Relaxed structures from a DFT study of these cases:
- a 2-atom Au cluster on bare MgO(100)
- a single Au adatom on bare MgO(100)
- a 3-atom Au cluster on bare MgO(100)
- a 4-atom Au cluster on bare MgO(100)
- a 5-atom Au cluster on bare MgO(100)
- a 6-atom Au cluster on bare MgO(100)

They can include metastable forms and reference structures, such as a clean host or a free molecule. Learned potentials proposed many of the starting structures, and made any amorphous part.

A slab (Au6Mg48O48), relaxed in r2SCAN+rVV10 with the first 32 atoms held:
102
Lattice="11.8655 0 0 0 11.8655 0 0 0 22.7" pbc="T T F"
O 1.465 1.476 2
O 4.431 1.476 2
O 7.398 1.476 2
O 10.364 1.476 2
Mg 2.948 2.96 2.04
Mg 5.915 2.96 2.04
Mg 8.881 2.96 2.04
Mg 11.847 2.96 2.04
O 1.465 4.443 2
O 4.431 4.443 2
O 7.398 4.443 2
O 10.364 4.443 2
Mg 2.948 5.926 2.04
Mg 5.915 5.926 2.04
Mg 8.881 5.926 2.04
Mg 11.847 5.926 2.04
O 1.465 7.409 2
O 4.431 7.409 2
O 7.398 7.409 2
O 10.364 7.409 2
Mg 2.948 8.892 2.04
Mg 5.915 8.892 2.04
Mg 8.881 8.892 2.04
Mg 11.847 8.892 2.04
O 1.465 10.376 2
O 4.431 10.376 2
O 7.398 10.376 2
O 10.364 10.376 2
Mg 2.948 11.859 2.04
Mg 5.915 11.859 2.04
Mg 8.881 11.859 2.04
Mg 11.847 11.859 2.04
Mg 1.463 1.48 4.122
Mg 4.431 1.48 4.122
Mg 7.4 1.48 4.122
Mg 10.364 1.482 4.117
O 2.948 2.959 4.119
O 5.915 2.959 4.119
O 8.882 2.96 4.118
O 11.847 2.96 4.118
Mg 1.465 4.443 4.12
Mg 4.431 4.443 4.121
Mg 7.398 4.443 4.12
Mg 10.364 4.443 4.12
O 2.948 5.926 4.119
O 5.915 5.927 4.119
O 8.882 5.925 4.118
O 11.847 5.925 4.118
Mg 1.463 7.406 4.122
Mg 4.431 7.406 4.123
Mg 7.4 7.406 4.122
Mg 10.364 7.403 4.117
O 2.944 8.898 4.132
O 5.919 8.898 4.132
O 8.88 8.894 4.124
O 11.848 8.894 4.124
Mg 1.461 10.376 4.106
Mg 4.431 10.376 4.107
Mg 7.401 10.376 4.107
Mg 10.364 10.375 4.125
O 2.944 11.853 4.132
O 5.919 11.853 4.132
O 8.88 11.857 4.124
O 11.848 11.857 4.124
Mg 2.943 0.044 6.233
Mg 5.919 0.044 6.233
Mg 8.907 0.02 6.215
Mg 11.821 0.02 6.215
O 1.458 1.482 6.228
O 4.431 1.486 6.23
O 7.404 1.482 6.229
O 10.364 1.486 6.233
Mg 2.947 2.97 6.209
Mg 5.916 2.97 6.209
Mg 8.881 2.967 6.207
Mg 11.847 2.967 6.207
O 1.465 4.443 6.234
O 4.431 4.443 6.234
O 7.398 4.443 6.234
O 10.364 4.443 6.235
Mg 2.947 5.916 6.209
Mg 5.916 5.916 6.209
Mg 8.881 5.918 6.207
Mg 11.847 5.918 6.207
O 1.458 7.404 6.228
O 4.431 7.4 6.23
O 7.404 7.404 6.228
O 10.364 7.399 6.233
Mg 2.944 8.841 6.233
Mg 5.919 8.841 6.233
Mg 8.907 8.866 6.215
Mg 11.821 8.866 6.215
O 1.423 10.376 6.239
O 4.431 10.376 6.19
O 7.44 10.376 6.239
O 10.364 10.376 6.237
Au 1.755 10.369 8.51
Au 4.431 10.373 8.519
Au 7.108 10.37 8.51
Au 2.982 10.356 10.783
Au 5.881 10.356 10.783
Au 4.431 10.333 12.939

A slab (Au6Mg48O48), relaxed in PBEsol with the first 32 atoms held:
102
Lattice="11.8655 0 0 0 11.8655 0 0 0 22.7" pbc="T T F"
O 1.465 1.476 2
O 4.431 1.476 2
O 7.398 1.476 2
O 10.364 1.476 2
Mg 2.948 2.96 2.04
Mg 5.915 2.96 2.04
Mg 8.881 2.96 2.04
Mg 11.847 2.96 2.04
O 1.465 4.443 2
O 4.431 4.443 2
O 7.398 4.443 2
O 10.364 4.443 2
Mg 2.948 5.926 2.04
Mg 5.915 5.926 2.04
Mg 8.881 5.926 2.04
Mg 11.847 5.926 2.04
O 1.465 7.409 2
O 4.431 7.409 2
O 7.398 7.409 2
O 10.364 7.409 2
Mg 2.948 8.892 2.04
Mg 5.915 8.892 2.04
Mg 8.881 8.892 2.04
Mg 11.847 8.892 2.04
O 1.465 10.376 2
O 4.431 10.376 2
O 7.398 10.376 2
O 10.364 10.376 2
Mg 2.948 11.859 2.04
Mg 5.915 11.859 2.04
Mg 8.881 11.859 2.04
Mg 11.847 11.859 2.04
Mg 1.464 1.476 4.141
Mg 4.432 1.476 4.117
Mg 7.399 1.475 4.133
Mg 10.362 1.478 4.138
O 2.95 2.948 4.142
O 5.905 2.945 4.131
O 8.895 2.961 4.135
O 11.845 2.966 4.145
Mg 1.464 4.443 4.142
Mg 4.433 4.443 4.132
Mg 7.407 4.443 4.117
Mg 10.361 4.443 4.129
O 2.949 5.938 4.141
O 5.905 5.94 4.13
O 8.895 5.925 4.135
O 11.845 5.92 4.145
Mg 1.464 7.409 4.141
Mg 4.432 7.41 4.116
Mg 7.399 7.41 4.132
Mg 10.362 7.408 4.138
O 2.951 8.89 4.143
O 5.904 8.892 4.14
O 8.882 8.895 4.128
O 11.849 8.891 4.133
Mg 1.46 10.376 4.133
Mg 4.431 10.375 4.144
Mg 7.401 10.376 4.134
Mg 10.363 10.376 4.133
O 2.952 11.861 4.145
O 5.904 11.86 4.142
O 8.882 11.856 4.128
O 11.85 11.86 4.133
O 7.395 1.456 6.228
Mg 11.861 2.94 6.248
Mg 5.962 3.003 6.244
O 4.423 4.443 6.199
O 7.411 4.443 6.158
Mg 5.962 5.883 6.245
Mg 11.861 5.946 6.248
O 7.394 7.43 6.226
Mg 2.92 8.916 6.243
Mg 5.938 8.914 6.244
Mg 8.885 8.896 6.231
Mg 11.837 8.894 6.232
Mg 2.92 11.834 6.245
Mg 5.937 11.837 6.246
Mg 8.885 11.856 6.231
Mg 11.837 11.857 6.232
O 4.401 1.431 6.345
O 1.466 1.472 6.273
O 10.367 1.474 6.264
Mg 8.855 2.932 6.267
Mg 2.936 2.981 6.252
O 1.462 4.443 6.271
O 10.404 4.443 6.345
Mg 2.936 5.905 6.251
Mg 8.855 5.954 6.266
O 1.467 7.413 6.273
O 10.367 7.412 6.263
O 4.399 7.454 6.335
O 1.453 10.376 6.27
O 4.428 10.373 6.274
O 7.405 10.376 6.263
O 10.364 10.376 6.263
Au 4.94 2.046 8.536
Au 4.952 6.883 8.528
Au 9.405 4.45 8.603
Au 7.241 3.102 9.288
Au 7.247 5.817 9.281
Au 4.921 4.466 9.568

A slab (Au6Mg48O48), relaxed in rev-vdW-DF2 with the first 32 atoms held:
102
Lattice="11.8655 0 0 0 11.8655 0 0 0 22.7" pbc="T T F"
O 1.465 1.476 2
O 4.431 1.476 2
O 7.398 1.476 2
O 10.364 1.476 2
Mg 2.948 2.96 2.04
Mg 5.915 2.96 2.04
Mg 8.881 2.96 2.04
Mg 11.847 2.96 2.04
O 1.465 4.443 2
O 4.431 4.443 2
O 7.398 4.443 2
O 10.364 4.443 2
Mg 2.948 5.926 2.04
Mg 5.915 5.926 2.04
Mg 8.881 5.926 2.04
Mg 11.847 5.926 2.04
O 1.465 7.409 2
O 4.431 7.409 2
O 7.398 7.409 2
O 10.364 7.409 2
Mg 2.948 8.892 2.04
Mg 5.915 8.892 2.04
Mg 8.881 8.892 2.04
Mg 11.847 8.892 2.04
O 1.465 10.376 2
O 4.431 10.376 2
O 7.398 10.376 2
O 10.364 10.376 2
Mg 2.948 11.859 2.04
Mg 5.915 11.859 2.04
Mg 8.881 11.859 2.04
Mg 11.847 11.859 2.04
Mg 4.433 1.476 4.132
O 5.906 2.947 4.148
Mg 7.405 4.443 4.14
Mg 10.361 4.443 4.144
O 5.906 5.939 4.147
Mg 4.433 7.41 4.131
O 8.882 8.895 4.146
Mg 1.46 10.376 4.149
Mg 7.401 10.376 4.15
O 8.882 11.857 4.146
Mg 1.464 1.476 4.155
Mg 7.4 1.477 4.151
Mg 10.361 1.478 4.155
O 2.949 2.949 4.157
O 8.892 2.96 4.151
O 11.847 2.964 4.159
Mg 1.464 4.443 4.156
Mg 4.434 4.443 4.15
O 2.949 5.936 4.157
O 8.892 5.925 4.151
O 11.847 5.922 4.159
Mg 1.464 7.41 4.155
Mg 7.4 7.409 4.15
Mg 10.361 7.407 4.155
O 2.951 8.89 4.159
O 5.906 8.892 4.156
O 11.849 8.892 4.151
Mg 4.431 10.375 4.158
Mg 10.363 10.376 4.15
O 2.952 11.861 4.161
O 5.905 11.859 4.158
O 11.849 11.859 4.151
O 4.424 4.444 6.236
O 7.406 4.443 6.206
O 1.467 1.473 6.301
O 7.395 1.462 6.263
O 10.366 1.476 6.296
Mg 8.86 2.94 6.303
Mg 11.86 2.943 6.279
Mg 2.936 2.978 6.281
Mg 5.952 2.995 6.279
O 1.463 4.443 6.3
O 10.397 4.443 6.349
Mg 2.936 5.907 6.281
Mg 5.952 5.891 6.279
Mg 8.86 5.947 6.301
Mg 11.86 5.943 6.279
O 1.467 7.412 6.301
O 7.395 7.424 6.26
O 10.366 7.41 6.296
Mg 2.923 8.913 6.276
Mg 5.936 8.912 6.275
Mg 8.885 8.894 6.269
Mg 11.838 8.893 6.27
O 1.455 10.376 6.3
O 4.429 10.372 6.303
O 7.405 10.376 6.294
O 10.364 10.376 6.295
Mg 2.924 11.837 6.278
Mg 5.936 11.839 6.279
Mg 8.885 11.857 6.269
Mg 11.838 11.858 6.27
O 4.407 1.44 6.363
O 4.405 7.444 6.354
Au 4.936 2.026 8.645
Au 4.95 6.916 8.632
Au 9.445 4.457 8.739
Au 7.261 3.082 9.405
Au 7.267 5.849 9.4
Au 4.907 4.473 9.688

A slab (Au6Mg48O48), relaxed in PBEsol with the first 32 atoms held:
102
Lattice="11.8655 0 0 0 11.8655 0 0 0 22.7" pbc="T T F"
O 1.465 1.476 2
O 4.431 1.476 2
O 7.398 1.476 2
O 10.364 1.476 2
Mg 2.948 2.96 2.04
Mg 5.915 2.96 2.04
Mg 8.881 2.96 2.04
Mg 11.847 2.96 2.04
O 1.465 4.443 2
O 4.431 4.443 2
O 7.398 4.443 2
O 10.364 4.443 2
Mg 2.948 5.926 2.04
Mg 5.915 5.926 2.04
Mg 8.881 5.926 2.04
Mg 11.847 5.926 2.04
O 1.465 7.409 2
O 4.431 7.409 2
O 7.398 7.409 2
O 10.364 7.409 2
Mg 2.948 8.892 2.04
Mg 5.915 8.892 2.04
Mg 8.881 8.892 2.04
Mg 11.847 8.892 2.04
O 1.465 10.376 2
O 4.431 10.376 2
O 7.398 10.376 2
O 10.364 10.376 2
Mg 2.948 11.859 2.04
Mg 5.915 11.859 2.04
Mg 8.881 11.859 2.04
Mg 11.847 11.859 2.04
Mg 1.463 1.48 4.137
Mg 4.431 1.479 4.137
Mg 7.4 1.48 4.137
Mg 10.364 1.482 4.132
O 2.948 2.959 4.131
O 5.915 2.959 4.131
O 8.882 2.96 4.13
O 11.847 2.96 4.13
Mg 1.465 4.443 4.133
Mg 4.431 4.443 4.134
Mg 7.398 4.443 4.133
Mg 10.364 4.443 4.134
O 2.948 5.926 4.131
O 5.915 5.926 4.131
O 8.882 5.925 4.13
O 11.846 5.925 4.13
Mg 1.463 7.406 4.137
Mg 4.431 7.406 4.137
Mg 7.4 7.406 4.137
Mg 10.364 7.404 4.132
O 2.943 8.899 4.149
O 5.919 8.899 4.148
O 8.879 8.895 4.139
O 11.849 8.895 4.138
Mg 1.461 10.376 4.12
Mg 4.431 10.376 4.12
Mg 7.401 10.376 4.12
Mg 10.364 10.376 4.141
O 2.943 11.852 4.149
O 5.919 11.852 4.149
O 8.879 11.856 4.139
O 11.849 11.856 4.139
Mg 8.908 0.021 6.244
Mg 11.82 0.021 6.244
Mg 2.947 2.971 6.233
Mg 5.916 2.971 6.233
Mg 8.881 2.968 6.231
Mg 11.847 2.968 6.231
Mg 2.947 5.915 6.233
Mg 5.916 5.915 6.233
Mg 8.881 5.918 6.231
Mg 11.847 5.918 6.231
Mg 8.908 8.864 6.244
Mg 11.82 8.864 6.244
O 4.431 10.376 6.215
Mg 2.944 0.047 6.265
Mg 5.919 0.047 6.265
O 1.458 1.484 6.256
O 4.431 1.489 6.257
O 7.405 1.484 6.256
O 10.364 1.488 6.263
O 1.465 4.443 6.263
O 4.431 4.443 6.263
O 7.398 4.443 6.263
O 10.364 4.443 6.264
O 1.457 7.401 6.256
O 4.431 7.396 6.256
O 7.405 7.401 6.256
O 10.364 7.397 6.263
Mg 2.944 8.838 6.265
Mg 5.919 8.838 6.265
O 1.419 10.376 6.275
O 7.444 10.376 6.275
O 10.364 10.376 6.265
Au 1.764 10.37 8.521
Au 4.432 10.371 8.52
Au 7.099 10.37 8.521
Au 3.001 10.35 10.784
Au 5.862 10.358 10.784
Au 4.432 10.348 12.942

A slab (Au6Mg48O48), relaxed in rev-vdW-DF2 with the first 32 atoms held:
102
Lattice="11.8655 0 0 0 11.8655 0 0 0 22.7" pbc="T T F"
O 1.465 1.476 2
O 4.431 1.476 2
O 7.398 1.476 2
O 10.364 1.476 2
Mg 2.948 2.96 2.04
Mg 5.915 2.96 2.04
Mg 8.881 2.96 2.04
Mg 11.847 2.96 2.04
O 1.465 4.443 2
O 4.431 4.443 2
O 7.398 4.443 2
O 10.364 4.443 2
Mg 2.948 5.926 2.04
Mg 5.915 5.926 2.04
Mg 8.881 5.926 2.04
Mg 11.847 5.926 2.04
O 1.465 7.409 2
O 4.431 7.409 2
O 7.398 7.409 2
O 10.364 7.409 2
Mg 2.948 8.892 2.04
Mg 5.915 8.892 2.04
Mg 8.881 8.892 2.04
Mg 11.847 8.892 2.04
O 1.465 10.376 2
O 4.431 10.376 2
O 7.398 10.376 2
O 10.364 10.376 2
Mg 2.948 11.859 2.04
Mg 5.915 11.859 2.04
Mg 8.881 11.859 2.04
Mg 11.847 11.859 2.04
Mg 10.364 1.481 4.147
O 2.948 2.959 4.149
O 5.915 2.959 4.149
O 8.882 2.96 4.148
O 11.847 2.96 4.147
O 2.948 5.926 4.149
O 5.915 5.926 4.149
O 8.882 5.925 4.148
O 11.847 5.925 4.148
Mg 10.364 7.404 4.148
Mg 1.462 10.376 4.136
Mg 4.431 10.376 4.139
Mg 7.401 10.376 4.136
Mg 1.463 1.479 4.153
Mg 4.431 1.479 4.154
Mg 7.399 1.479 4.153
Mg 1.465 4.443 4.15
Mg 4.431 4.443 4.151
Mg 7.398 4.443 4.15
Mg 10.364 4.443 4.151
Mg 1.463 7.406 4.153
Mg 4.431 7.407 4.154
Mg 7.399 7.406 4.154
O 2.944 8.898 4.162
O 5.918 8.898 4.162
O 8.88 8.894 4.154
O 11.848 8.894 4.154
Mg 10.364 10.376 4.156
O 2.944 11.853 4.163
O 5.918 11.853 4.162
O 8.88 11.857 4.154
O 11.848 11.857 4.154
Mg 2.943 0.041 6.298
Mg 5.919 0.041 6.298
Mg 8.906 0.018 6.277
Mg 11.822 0.018 6.277
O 1.459 1.482 6.287
O 4.431 1.486 6.29
O 7.404 1.482 6.287
O 10.364 1.486 6.292
Mg 2.947 2.969 6.271
Mg 5.916 2.969 6.271
Mg 8.881 2.966 6.269
Mg 11.847 2.966 6.269
O 1.465 4.443 6.294
O 4.431 4.443 6.294
O 7.398 4.443 6.294
O 10.364 4.443 6.294
Mg 2.947 5.916 6.271
Mg 5.916 5.916 6.271
Mg 8.881 5.919 6.269
Mg 11.847 5.919 6.269
O 1.459 7.404 6.286
O 4.431 7.4 6.29
O 7.404 7.404 6.286
O 10.364 7.399 6.292
Mg 2.943 8.844 6.298
Mg 5.919 8.844 6.298
Mg 8.906 8.867 6.278
Mg 11.822 8.867 6.277
O 1.427 10.376 6.299
O 4.431 10.376 6.252
O 7.436 10.376 6.299
O 10.364 10.376 6.294
Au 1.735 10.37 8.62
Au 4.431 10.371 8.628
Au 7.126 10.369 8.62
Au 2.969 10.347 10.918
Au 5.892 10.356 10.918
Au 4.43 10.342 13.095
